Relaxed point defects in MnSi2 (I4/mmm)

Each is one defect in a periodic cell, named by the atoms that it adds and removes. Nearby atoms may have rearranged, and its site needn't be the most stable one. Unless it was free, the lattice is the bulk crystal's, which may come from another functional.

As in place of one Mn atom (AsMn19Si40, net moment 1.8 μB), relaxed in r2SCAN:
60
Lattice="-3.0917 -9.2751 0 9.2751 -3.0917 0 -3.0917 6.1834 7.3029" pbc="T T T"
Mn 0.014 -9.267 0
Mn 6.175 -9.261 0
Mn 3.015 -9.224 0
Mn 6.132 -6.26 0
Mn 3.092 -6.183 0
Mn 0.051 -6.107 0
Mn 0.008 -3.105 0
Mn 3.168 -3.143 0
Mn 6.17 -3.1 0
As 0 0 0
Si 4.507 -10.697 1.199
Si 1.53 -7.7 1.192
Si 4.609 -7.746 1.192
Si -1.422 -7.599 1.199
Si 7.605 -4.768 1.199
Si 4.654 -4.666 1.192
Si -1.546 -4.638 1.192
Si 1.575 -4.621 1.192
Si 1.676 -1.67 1.199
Si 4.638 -1.546 1.192
Si -3.092 -6.196 2.448
Si 3.092 -6.183 2.438
Si 0 -3.079 2.448
Si 6.196 -3.092 2.448
Si 3.079 0 2.448
Si 3.041 -9.24 2.483
Si 6.148 -6.234 2.483
Si 0.035 -6.133 2.483
Si 3.143 -3.127 2.483
Si 0 0 2.563
Mn -1.568 -1.554 3.642
Mn 1.554 -1.568 3.642
Mn -1.554 1.568 3.642
Mn 1.568 1.554 3.642
Mn 4.646 -7.751 3.661
Mn 1.524 -7.738 3.661
Mn -1.546 -4.638 3.651
Mn 1.538 -4.616 3.661
Mn 4.66 -4.629 3.661
Mn 4.638 -1.546 3.651
Si 3.092 -6.183 4.74
Si -0.051 -3.057 4.82
Si 3.057 -0.051 4.82
Si -3.057 0.051 4.82
Si 0.051 3.057 4.82
Si 0.013 -6.184 4.855
Si -3.105 -3.091 4.855
Si 3.091 -3.105 4.855
Si 0 0 4.865
Si 6.184 0.013 4.855
Si -1.546 -4.638 6.111
Si 1.416 -4.513 6.104
Si 1.517 -1.562 6.111
Si -1.562 -1.517 6.111
Si 4.638 -1.546 6.111
Si -4.513 -1.416 6.104
Si 4.513 1.416 6.104
Si 1.562 1.517 6.111
Si -1.517 1.562 6.111
Si -1.416 4.513 6.104

As in place of one Si atom (AsMn20Si39, net moment 0.2 μB), relaxed in r2SCAN:
60
Lattice="-3.0917 -9.2751 0 9.2751 -3.0917 0 -3.0917 6.1834 7.3029" pbc="T T T"
Mn -0.001 -9.276 0.004
Mn 6.185 -9.276 0.004
Mn 3.092 -6.183 0.009
Mn -0.001 -3.091 0.004
Mn 6.185 -3.091 0.004
Si 4.592 -10.774 1.168
Si -1.499 -7.683 1.168
Si 1.546 -7.722 1.187
Si 4.631 -7.73 1.187
Si 7.683 -4.683 1.168
Si -1.546 -4.638 1.185
Si 1.553 -4.637 1.187
Si 4.638 -4.645 1.187
Si 1.592 -1.592 1.168
Si 4.638 -1.546 1.185
Si 3.081 -9.265 2.469
Si -3.092 -6.167 2.463
Si 0.01 -6.173 2.469
Si 3.092 -6.183 2.467
Si 6.173 -6.194 2.469
Si 0.001 -3.108 2.463
Si 3.102 -3.102 2.469
Si 6.167 -3.092 2.463
As 0 0 2.483
Si 3.108 0.001 2.463
Mn 1.547 -7.727 3.65
Mn 4.636 -7.728 3.65
Mn 1.548 -4.639 3.65
Mn 4.636 -4.639 3.65
Mn -1.546 -4.638 3.652
Mn -1.554 -1.554 3.655
Mn 1.554 -1.554 3.655
Mn 4.638 -1.546 3.652
Mn -1.554 1.554 3.655
Mn 1.554 1.554 3.655
Si 0.001 -6.18 4.84
Si 3.092 -6.183 4.834
Si -3.093 -3.095 4.84
Si -0.001 -3.093 4.837
Si 3.095 -3.093 4.84
Si -3.093 0.001 4.837
Si 3.093 -0.001 4.837
Si 6.18 0.001 4.84
Si 0.001 3.093 4.837
Si 0 0 4.905
Si -1.546 -4.638 6.114
Si 1.55 -4.64 6.11
Si 1.549 -1.559 6.119
Si -4.64 -1.55 6.11
Si -1.559 -1.549 6.119
Si 4.638 -1.546 6.114
Si 1.559 1.549 6.119
Si 4.64 1.55 6.11
Si -1.549 1.559 6.119
Si -1.55 4.64 6.11
Mn 3.092 -6.183 7.277
Mn -0.014 -3.082 7.3
Mn -3.082 0.014 7.3
Mn 3.082 -0.014 7.3
Mn 0.014 3.082 7.3
